Relaxed structures: P63/m Nb3Se4(10-10) on I-42d SiO2(001)

2 cells of Nb3Se4(10-10) on 3 of SiO2(001), with [0001] along [110]; the film is strained by +3.0% and −0.4% in the plane and −0.6% along its normal. The learned potential PET-MAD placed the film on the substrate, for up to three pairs of terminations. DFT then relaxed up to 6 Å on each side of the interface, with the rest of the substrate held and the rest of the film rigid, and the same atoms of each slab alone.

The strained slab of P63/m Nb3Se4(10-10) alone (24 Nb and 32 Se atoms), relaxed in r2SCAN+rVV10:
56
Lattice="4.8856 4.8856 0 -9.7713 4.8856 0 0 0 28.8" pbc="T T F"
Nb -2.271 3.483 6.531
Nb 0.172 5.926 6.531
Se -4.025 5.24 6.69
Se -1.582 7.682 6.69
Se -2.508 1.278 7.821
Se -0.065 3.721 7.821
Nb -4.372 3.143 8.211
Nb -1.928 5.586 8.21
Se -6.057 4.828 9.746
Se -3.614 7.271 9.746
Se -2.663 3.875 10.248
Se -0.22 6.318 10.248
Se 0.183 1.035 10.286
Se 2.626 3.477 10.286
Nb 0.052 3.61 10.635
Nb 2.494 6.052 10.635
Nb -7.75 4.079 11.552
Nb -5.306 6.522 11.552
Nb -4.916 3.676 11.787
Nb -2.473 6.119 11.787
Nb -0.494 1.717 12.704
Nb 1.948 4.16 12.704
Se -3.061 1.842 13.049
Se -0.618 4.285 13.049
Se -7.546 6.329 13.073
Se -5.103 8.772 13.073
Se -4.16 5.361 13.591
Se -1.717 7.804 13.591
Nb -8.298 4.625 15.059
Nb -5.855 7.068 15.059
Se -0.326 1.569 15.476
Se 2.117 4.012 15.476
Se -6.19 4.955 16.515
Se -3.747 7.398 16.515
Nb 1.782 1.904 16.935
Nb 4.225 4.347 16.935
Se 0.123 3.559 18.498
Se 2.566 6.002 18.498
Se -3.37 4.603 18.77
Se -0.927 7.046 18.77
Se -8.668 5.018 18.912
Se -6.225 7.461 18.912
Nb -5.952 4.74 19.202
Nb -3.509 7.183 19.202
Nb -1.565 2.8 20.311
Nb 0.878 5.243 20.311
Nb 1.33 2.35 20.439
Nb 3.773 4.793 20.439
Nb -3.951 5.195 21.159
Nb -1.508 7.638 21.159
Se -6.485 5.283 21.72
Se -4.042 7.726 21.72
Se -3.809 2.605 21.873
Se -1.366 5.047 21.873
Se -0.337 1.573 22.225
Se 2.106 4.015 22.225

The interface (24 Nb, 60 O, 32 Se and 30 Si atoms), relaxed in r2SCAN+rVV10:
146
Lattice="4.8856 4.8856 0 -9.7713 4.8856 0 0 0 48" pbc="T T F"
O -2.706 3.161 6.64
O 2.179 3.161 6.64
O -2.706 8.046 6.64
Si -7.086 4.274 7.527
Si -2.2 4.274 7.527
Si 2.685 4.274 7.527
O -5.567 4.529 7.942
O -0.682 4.529 7.942
O 4.204 4.529 7.942
O -7.985 5.303 8.387
O -3.099 5.303 8.387
O 1.787 5.303 8.387
Si -9.439 5.085 9.066
Si -4.553 5.085 9.066
Si 0.332 5.085 9.066
O -0.258 1.563 9.681
O -5.143 6.449 9.681
O -0.258 6.449 9.681
O -4.333 3.999 10.241
O 0.553 3.999 10.241
O -4.333 8.884 10.241
Si -4.828 2.606 10.874
Si 0.057 2.606 10.874
Si -4.828 7.492 10.874
O -1.257 2.931 11.742
O -6.142 7.817 11.742
O -1.257 7.817 11.742
O -3.687 1.95 11.805
O 1.199 1.95 11.805
O -3.687 6.835 11.805
Si -2.443 2.443 12.708
Si 2.443 2.443 12.708
Si -2.443 7.329 12.708
O -1.916 1.221 13.62
O -2.97 3.664 13.62
O 1.916 3.664 13.62
O -6.801 6.107 13.62
O -1.916 6.107 13.62
O -2.97 8.55 13.62
Si -7.328 4.886 14.532
Si -2.443 4.886 14.532
Si 2.443 4.886 14.532
O -6.107 4.359 15.444
O -1.221 4.359 15.444
O 3.664 4.359 15.444
O -8.55 5.413 15.444
O -3.664 5.413 15.444
O 1.221 5.413 15.444
Si 0 0 16.357
Si -4.886 4.886 16.357
Si 0 4.886 16.357
O -0.527 1.221 17.269
O -4.358 3.664 17.269
O 0.527 3.664 17.269
O -5.413 6.107 17.269
O -0.527 6.107 17.269
O -4.359 8.55 17.269
Si -4.886 2.443 18.181
Si 0 2.443 18.181
Si -4.886 7.329 18.181
O 1.249 1.91 19.039
O -6.099 3.095 18.988
O -3.674 1.847 19.054
O -1.2 2.823 19.201
O -3.644 6.957 19.16
O -6.095 7.773 19.169
Si -2.543 2.455 20.026
Si 2.363 2.508 20.032
Si -2.321 7.392 19.984
O -3.128 3.826 20.633
O -1.691 6.056 20.654
O 1.819 3.843 20.759
O -7.141 6.269 21.15
O -2.513 8.527 21.101
O -2.317 1.415 21.238
Si -2.562 5.023 21.543
Si 2.114 4.918 21.931
Si -7.314 4.944 22.041
O -3.827 5.872 22.064
O -1.686 4.437 22.75
O 3.357 4.415 22.829
O -8.662 4.791 22.918
O 0.816 5.053 22.901
O -6.098 5.02 23.101
Si -0.296 3.946 23.392
Si -4.706 5.8 23.418
O 0.099 2.466 23.463
Si -5.05 8.999 23.569
O -4.942 7.401 23.798
O -3.915 4.933 24.499
Se -0.17 0.613 25.593
Se -3.634 1.853 25.838
Se 2.266 3.204 25.776
Se -1.058 4.299 25.897
Se -6.401 4.571 26.285
Nb -3.807 4.51 26.48
Se -3.884 7.115 26.47
Nb -1.275 6.909 26.695
Nb -8.272 6.252 27.406
Nb -1.498 1.895 27.473
Nb -5.75 8.878 27.548
Nb 1.161 4.694 27.554
Nb -5.695 3.956 28.708
Nb -3.245 6.317 28.775
Se -3.096 3.725 28.915
Se -6.046 6.641 29.043
Se -0.656 6.234 29.071
Se -3.547 9.083 29.091
Se 0.329 2.735 29.21
Se 2.792 5.2 29.451
Nb -7.758 5.948 31.01
Nb -5.315 8.391 31.01
Se -5.928 4.149 31.426
Se -3.486 6.592 31.426
Se -0.099 0.728 32.465
Se 2.343 3.171 32.465
Nb -5.593 6.257 32.886
Nb -3.151 8.7 32.886
Se -3.881 4.554 34.353
Se -1.438 6.997 34.353
Se -0.363 3.459 34.895
Se -7.296 5.502 34.869
Se 2.079 5.902 34.895
Se -4.853 7.945 34.869
Nb -0.239 0.895 35.239
Nb 2.204 3.337 35.239
Nb -4.643 2.872 36.155
Nb -2.2 5.314 36.155
Nb -5.034 5.697 36.394
Nb -2.591 8.14 36.394
Nb 0.329 2.775 37.301
Nb 2.772 5.218 37.301
Se -2.382 3.048 37.676
Se -9.318 5.093 37.651
Se 0.06 5.491 37.676
Se -6.875 7.536 37.651
Se -5.792 4.012 38.198
Se -3.349 6.455 38.198
Nb -4.105 2.328 39.669
Nb -1.663 4.771 39.669
Se 0.205 2.896 40.095
Se 2.648 5.339 40.095
Se -3.762 4.425 41.212
Se -1.319 6.868 41.212
Nb -2.017 2.677 41.367
Nb 0.426 5.12 41.367

The strained slab of P63/m Nb3Se4(10-10) alone (24 Nb and 32 Se atoms), relaxed in r2SCAN+rVV10:
56
Lattice="4.8856 4.8856 0 -9.7713 4.8856 0 0 0 28.8" pbc="T T F"
Se -0.195 0.805 6.584
Se 2.248 3.248 6.584
Se -1.181 4.234 6.9
Se 1.262 6.677 6.9
Se -6.308 4.476 7.087
Se -3.865 6.919 7.087
Nb -3.755 4.367 7.621
Nb -1.312 6.809 7.621
Nb -8.234 6.397 8.366
Nb -5.791 8.84 8.366
Nb -1.417 2.029 8.486
Nb 1.025 4.472 8.486
Nb -5.743 3.911 9.594
Nb -3.3 6.354 9.594
Se -6.03 6.639 9.889
Se -3.587 9.082 9.889
Se -3.159 3.77 10.026
Se -0.716 6.212 10.026
Se 0.333 2.716 10.298
Se 2.776 5.159 10.298
Nb -7.802 5.96 11.867
Nb -5.359 8.403 11.867
Se -5.972 4.161 12.284
Se -3.529 6.604 12.284
Se -0.143 0.74 13.323
Se 2.3 3.183 13.323
Nb -5.637 6.269 13.743
Nb -3.194 8.712 13.743
Se -3.925 4.566 15.211
Se -1.482 7.009 15.211
Se -7.34 5.514 15.726
Se -4.897 7.957 15.726
Se -0.407 3.471 15.752
Se 2.036 5.914 15.752
Nb -0.283 0.907 16.096
Nb 2.16 3.35 16.096
Nb -4.686 2.884 17.012
Nb -2.243 5.326 17.012
Nb -5.077 5.709 17.251
Nb -2.634 8.152 17.251
Nb 0.285 2.787 18.159
Nb 2.728 5.23 18.159
Se -2.426 3.06 18.533
Se -9.361 5.105 18.509
Se 0.017 5.503 18.533
Se -6.918 7.548 18.509
Se -5.836 4.024 19.055
Se -3.393 6.467 19.055
Nb -4.149 2.34 20.527
Nb -1.706 4.783 20.527
Se 0.162 2.908 20.952
Se 2.604 5.351 20.952
Se -3.805 4.437 22.07
Se -1.363 6.88 22.07
Nb -2.061 2.689 22.224
Nb 0.382 5.132 22.224
